Relaxed surfaces of TiAlTaO6 (P42nm)

Miller indices refer to the conventional cell with roughly a = 4.6 Å, c = 8.9 Å. A slab's termination, or an adsorbate's site, needn't be the most stable one. Unless it was free, the lattice is the bulk crystal's, which may come from another functional.

A (110) slab (8 Al, 48 O, 8 Ta and 8 Ti atoms), relaxed in r2SCAN:
72
Lattice="6.4706 0 0 0 8.8667 0 0 0 27.2041" pbc="T T F"
O 0 2.996 7.274
O 0 5.945 7.435
O 0 8.838 7.459
Ta 0 1.536 8.434
Ti 0 4.499 8.382
Al 0 7.397 8.545
O 2.043 1.531 8.608
O 4.428 1.531 8.608
O 2.03 4.397 8.59
O 4.44 4.397 8.59
O 1.993 7.397 8.577
O 4.478 7.397 8.577
Ti 3.235 0.049 8.919
Ta 3.235 5.913 8.924
Al 3.235 2.958 8.954
O 0 2.918 9.916
O 0 5.988 9.915
O 0 8.803 9.961
O 3.235 8.82 10.714
O 3.235 2.955 10.755
O 3.235 5.971 10.76
Al 0 2.945 11.729
Ti 0 0.018 11.764
Ta 0 5.916 11.808
O 1.272 4.392 11.938
O 5.198 4.392 11.938
O 1.253 1.508 11.955
O 5.218 1.508 11.955
O 1.308 7.385 11.959
O 5.163 7.385 11.959
Ta 3.235 1.488 12.139
Al 3.235 7.384 12.089
Ti 3.235 4.431 12.161
O 3.235 5.927 13.254
O 3.235 8.815 13.252
O 3.235 2.974 13.361
O 0 2.974 13.843
O 0 5.927 13.951
O 0 8.815 13.952
Ti 0 4.431 15.043
Ta 0 1.488 15.065
Al 0 7.384 15.115
O 1.983 1.508 15.249
O 4.488 1.508 15.249
O 1.927 7.385 15.245
O 4.543 7.385 15.245
O 1.963 4.392 15.267
O 4.508 4.392 15.267
Ti 3.235 0.018 15.441
Ta 3.235 5.916 15.396
Al 3.235 2.945 15.475
O 0 2.955 16.45
O 0 5.971 16.444
O 0 8.82 16.49
O 3.235 8.803 17.243
O 3.235 2.918 17.288
O 3.235 5.988 17.289
Ti 0 0.049 18.285
Al 0 2.958 18.25
Ta 0 5.913 18.28
O 1.192 1.531 18.596
O 5.278 1.531 18.596
O 1.205 4.397 18.614
O 5.266 4.397 18.614
O 1.242 7.397 18.627
O 5.228 7.397 18.627
Al 3.235 7.397 18.659
Ta 3.235 1.536 18.77
Ti 3.235 4.499 18.822
O 3.235 8.838 19.745
O 3.235 5.945 19.769
O 3.235 2.996 19.93

A (100) slab (6 Al, 36 O, 6 Ta and 6 Ti atoms), relaxed in r2SCAN:
54
Lattice="4.5754 0 0 0 8.8667 0 0 0 28.1757" pbc="T T F"
O 0.679 7.418 7.334
O 0.561 4.392 7.43
O 0.703 1.518 7.478
Ti 0.187 0.078 8.316
Ta 0.15 5.94 8.39
Al 0.106 2.959 8.455
O 3.592 1.569 9.168
O 3.568 4.393 9.237
O 3.523 7.343 9.161
O 1.38 8.828 9.748
O 1.346 2.974 9.805
O 1.39 5.949 9.779
Al 2.357 7.382 10.606
Ta 2.358 1.464 10.651
Ti 2.394 4.414 10.666
O 3.194 5.95 11.515
O 3.226 8.817 11.499
O 3.25 2.956 11.574
O 0.965 7.401 12.009
O 0.912 1.508 12.076
O 0.917 4.394 12.076
Ta 0.064 5.931 12.909
Ti 0.07 0.036 12.973
Al 0.058 2.957 12.967
O 3.718 1.518 13.814
O 3.701 4.395 13.837
O 3.683 7.397 13.842
O 1.396 2.964 14.333
O 1.413 8.829 14.339
O 1.43 5.951 14.361
Ti 2.358 4.47 15.203
Al 2.346 7.39 15.209
Ta 2.351 1.497 15.267
O 3.199 5.941 16.099
O 3.205 8.828 16.1
O 3.252 2.967 16.167
O 0.962 7.39 16.602
O 0.906 1.516 16.661
O 0.939 4.383 16.677
Ta 0.07 5.897 17.525
Ti 0.107 8.848 17.509
Al 0.069 2.949 17.57
O 3.678 1.516 18.396
O 3.668 4.395 18.428
O 3.634 7.408 18.371
O 1.281 8.826 18.939
O 1.236 2.909 19.015
O 1.304 6.002 19.008
Al 2.393 7.393 19.721
Ta 2.437 1.507 19.786
Ti 2.474 4.511 19.859
O 2.991 5.951 20.697
O 2.849 8.825 20.745
O 2.966 2.985 20.842
